Relaxed point defects in Zn3B2O6 (P-1)

Each is one defect in a periodic cell, named by the atoms that it adds and removes. Nearby atoms may have rearranged, and its site needn't be the most stable one. Unless it was free, the lattice is the bulk crystal's, which may come from another functional.

One O vacancy (B24O71Zn36), relaxed in HSE06:
131
Lattice="-6.5372 -0.0468 -10.0055 9.0214 7.934 -0.0011 10.26 -7.9384 -0.0019" pbc="T T T"
O -4.679 -0.787 -9.466
O 1.709 -0.799 -9.484
O 8.033 -0.964 -9.444
B -1.967 0.82 -9.169
B 4.441 0.792 -9.181
B 10.9 0.787 -9.165
Zn 2.568 3.178 -9.222
Zn 8.986 3.151 -9.242
Zn 6.501 -4.539 -9.027
O 5.829 4.324 -8.951
O 3.226 -3.59 -8.927
O -0.673 4.336 -8.9
O 4.717 -5.414 -8.771
O 7.206 2.407 -8.842
O 0.779 2.465 -8.825
O 5.244 -0.059 -8.451
O 3.671 1.713 -8.523
O 10.097 1.696 -8.529
O -2.702 1.783 -8.53
Zn 4.652 -7.367 -8.43
O -1.17 -0.025 -8.417
O 11.73 -0.018 -8.413
Zn 0.77 0.535 -8.431
Zn 7.205 0.471 -8.437
B 6.275 3.233 -8.254
B 3.711 -4.654 -8.217
Zn 1.989 -2.276 -8.224
B -0.165 3.266 -8.22
Zn 4.618 5.658 -8.218
Zn 8.122 -2.505 -8.122
O 0.311 -3.261 -8.035
O 2.925 4.697 -8.021
O 3.254 -4.941 -6.951
O 5.847 2.993 -6.969
O -0.554 3.003 -6.926
B 6.417 -3.364 -6.837
Zn -1.782 -0.882 -6.783
Zn 10.992 -0.913 -6.832
Zn 4.607 -0.841 -6.803
B 8.873 4.532 -6.752
O 9.067 -1.452 -6.701
B 2.449 4.562 -6.742
Zn 7.949 -5.785 -6.611
O 2.706 -1.422 -6.636
Zn 4.055 2.21 -6.617
Zn 10.481 2.171 -6.619
O 5.314 6.512 -6.624
O 1.285 0.488 -6.504
O 7.679 0.475 -6.508
O 14.201 0.517 -6.502
O 6.431 -4.584 -6.246
O 5.791 -2.316 -6.243
O -0.672 -2.319 -6.094
O 12.154 -2.305 -6.099
O 2.544 3.341 -6.114
O 8.954 3.307 -6.135
B 8.346 -0.573 -5.914
B 1.947 -0.542 -5.881
B 14.823 -0.538 -5.876
Zn 4.718 -5.618 -5.84
Zn 0.878 2.296 -5.806
Zn 7.268 2.281 -5.823
O -1.969 0.622 -5.479
O 10.846 0.603 -5.512
O 4.428 0.652 -5.494
O 1.873 -0.698 -4.518
O 8.282 -0.732 -4.545
O 14.716 -0.708 -4.513
Zn 5.501 -2.339 -4.265
Zn 11.924 -2.34 -4.176
Zn 8.068 5.583 -4.18
B -2.052 0.477 -4.114
B 4.368 0.491 -4.128
B 10.786 0.471 -4.145
O 3.817 -3.358 -3.914
O 10.241 -3.375 -3.864
O 6.98 2.248 -3.908
O 0.585 2.256 -3.897
O 13.485 2.28 -3.928
O 6.386 4.555 -3.876
O 5.043 -0.552 -3.537
O -1.386 -0.547 -3.49
O 11.48 -0.531 -3.506
O 7.441 -6.581 -3.375
Zn 8.7 -2.262 -3.404
Zn 2.281 -2.247 -3.392
O 10.016 1.348 -3.4
O 3.617 1.358 -3.352
Zn 4.866 5.682 -3.38
B 3.893 -4.583 -3.291
Zn 8.09 0.787 -3.258
B 6.454 3.33 -3.251
B 10.312 -4.602 -3.248
Zn 1.686 0.803 -3.221
Zn 14.534 0.795 -3.209
O 6.897 -3.065 -3.088
O 13.327 -3.061 -3.002
O 9.503 4.897 -3.038
O 9.83 -4.741 -1.972
O 5.977 3.203 -1.972
O 12.405 3.211 -2.027
Zn 8.14 -5.713 -1.794
B 6.464 -3.307 -1.802
Zn 10.717 2.236 -1.829
Zn 4.268 2.263 -1.75
B 9.059 4.635 -1.762
B 12.909 -3.274 -1.706
Zn 5.522 -0.557 -1.599
Zn 11.969 -0.542 -1.575
O 1.051 0.005 -1.569
O 7.462 -0.002 -1.596
Zn 8.139 7.359 -1.566
O 9.04 -1.768 -1.487
O 15.488 -1.761 -1.477
O 2.643 -1.749 -1.479
O 13.91 0.005 -1.541
O 5.525 -2.489 -1.218
O 8.108 5.435 -1.174
O 6.913 -4.388 -1.092
O 11.95 -2.459 -1.147
O 9.519 3.55 -1.069
O 13.392 -4.312 -0.954
Zn 3.749 -3.222 -0.797
Zn 10.17 -3.212 -0.78
B 14.677 -0.886 -0.806
B 1.871 -0.823 -0.83
B 8.268 -0.835 -0.848
Zn 6.311 4.719 -0.741
O 4.577 0.76 -0.53
O 10.998 0.778 -0.544
O 17.45 0.751 -0.527
